Relaxed structures from a DFT study of interstitial O in amorphous In-Ga-Zn oxide (In:Ga:Zn = 10:1:1)

They can include metastable forms and reference structures, such as a clean host or a free molecule. Learned potentials proposed many of the starting structures, and made any amorphous part.

A periodic cell (Ga6In60O106Zn6, charge -2), relaxed in HSE06:
178
Lattice="13.3636 0 0 0 13.3636 0 0 0 13.3636" pbc="T T T"
O 0.438 1.91 0.031
In 4.296 3.295 0.185
In 6.345 10.01 0.179
In 10.657 3.589 0.312
O 3.425 8.145 0.262
O 0.984 6.123 0.558
In 8.125 6.448 0.682
O 2.277 13.019 0.777
O 4.27 5.53 0.939
O 11.137 1.618 0.962
O 12.489 4.24 0.985
O 1.414 9.8 0.997
O 2.612 3.025 1.319
In 7.706 3.322 1.294
O 6.727 8.222 1.312
O 4.55 10.666 1.281
Zn 8.336 12.599 1.252
In 12.82 9.335 1.527
O 10.096 9.825 1.473
In 2.689 6.783 1.652
O 4.679 0.149 1.827
O 7.918 1.183 1.841
O 5.68 2.908 1.845
O 7.386 11.015 1.779
In 12.974 2.353 2.024
O 7.127 5.178 2.029
O 12.214 7.514 2.093
O 10.118 12.747 2.093
In 2.757 1.146 2.245
O 9.65 3.368 2.346
In 13.088 5.703 2.534
In 2.796 10.09 2.48
Zn 5.144 4.706 2.626
In 8.369 9.224 2.615
O 8.835 7.126 2.707
O 12.583 10.832 2.796
In 6.124 1.066 2.914
In 9.88 1.296 2.88
Zn 5.514 7.942 2.853
O 0.791 0.905 2.954
In 5.614 11.24 3.005
O 3.628 8.215 3.055
O 0.527 3.88 3.203
Zn 10.728 7.429 3.335
In 10.658 11.213 3.342
O 1.624 6.391 3.4
O 11.675 2.116 3.787
O 5.576 6.229 3.849
O 3.661 11.459 3.8
O 11.444 5.724 3.916
O 6.508 9.407 3.875
In 7.675 5.955 3.995
O 3.976 3.87 4.111
O 10.024 9.094 4.085
O 1.526 9.585 4.117
O 6.543 12.646 4.088
O 3.446 1.1 4.286
In 10.572 3.941 4.286
In 2.049 4.532 4.423
In 13.119 0.814 4.712
O 8.507 4.252 4.728
In 0.071 10.918 4.666
O 6.114 1.748 4.842
O 11.953 12.505 4.788
O 9.205 1.175 4.942
Ga 3.108 12.777 4.924
In 2.498 7.943 4.964
O 9.522 11.386 5.101
Ga 4.473 2.536 5.288
O 1.318 12.512 5.429
In 7.652 2.736 5.83
O 3.083 6.072 5.752
In 5.137 5.78 5.89
O 6.932 6.997 5.945
In 6.287 9.034 5.923
Ga 9.651 12.999 5.924
O 12.309 9.822 5.989
In 10.189 9.601 6.136
In 6.272 12.791 6.096
O 5.764 3.798 6.321
O 11.147 3.798 6.302
O 1.291 3.972 6.261
O 4.151 8.873 6.279
O 0.905 7.486 6.353
O 4.088 12.525 6.457
O 13.323 1.319 6.748
O 3.61 2.283 6.944
O 8.252 9.104 6.941
Ga 12.826 8.36 6.954
O 6.075 10.81 7.05
O 8.143 12.659 7.047
In 11.209 2.005 7.222
O 11.103 7.634 7.159
O 10.731 0.035 7.381
O 8.969 5.46 7.448
In 1.574 5.735 7.388
In 0.704 12.67 7.439
O 8.746 2.382 7.537
In 11.113 5.539 7.505
In 3.913 10.594 7.544
O 6.124 0.911 7.585
In 1.56 2.561 7.761
In 8.03 7.174 7.931
O 5.031 5.771 7.971
O 1.846 10.909 8.135
In 4.176 0.526 8.184
O 10.277 10.411 8.182
In 8.063 10.846 8.185
In 4.691 3.713 8.264
O 13.061 5.277 8.309
O 2.072 0.475 8.505
In 7.935 0.778 8.746
O 13.034 8.878 8.71
O 2.639 4.292 8.785
O 2.361 6.992 8.943
In 8.618 3.965 8.962
In 4.487 7.388 9.067
O 6.491 7.892 9.107
O 11.659 2.284 9.198
O 12.971 12.541 9.175
O 4.13 12.065 9.286
In 10.953 12.144 9.283
O 3.781 9.348 9.384
O 6.372 3.516 9.546
O 10.615 4.863 9.514
In 1.569 8.914 9.463
In 11.11 8.864 9.504
O 8.958 12.432 9.589
O 4.143 2.036 9.688
O 0.8 2.559 9.849
O 9.193 8.003 9.755
In 12.574 4.132 10.022
O 7.011 10.557 9.962
Zn 13.071 0.913 10.14
In 2.115 12.027 10.075
O 8.804 2.217 10.201
O 8.099 5.561 10.175
O 6.733 0.259 10.413
In 2.384 5.501 10.552
Ga 10.522 2.041 10.676
In 5.022 10.737 10.659
O 4.438 6.129 10.916
O 11.716 7.253 10.851
In 7.413 8.54 10.867
In 5.8 1.901 11.026
In 2.53 2.006 10.992
In 6.357 5.028 11.045
In 9.884 6.261 10.954
O 1.06 10.42 10.95
O 11.016 10.463 10.965
O 11.289 0.402 11.097
O 1.401 0.235 11.304
O 0.451 5.14 11.425
O 1.665 7.826 11.389
In 7.86 12.047 11.354
O 11.3 3.349 11.706
O 5.507 8.993 11.842
Zn 12.742 10.751 11.822
O 3.351 11.268 11.878
O 2.775 3.861 11.986
In 13.262 7.104 12.228
O 6.848 6.651 12.321
O 8.221 9.876 12.312
O 4.167 1.312 12.374
O 6.044 3.474 12.403
O 5.991 11.802 12.425
In 2.329 9.533 12.526
In 4.912 7.098 12.806
O 9.604 7.257 12.801
In 10.185 9.288 12.821
O 9.042 12.791 12.845
O 12.369 9.032 12.9
Ga 0.858 0.124 13.117
O 12.805 12.28 13.087
In 10.994 13.263 13.198
In 1.059 4.006 13.3
O 8.828 4.446 13.267
In 4.213 12.648 13.332
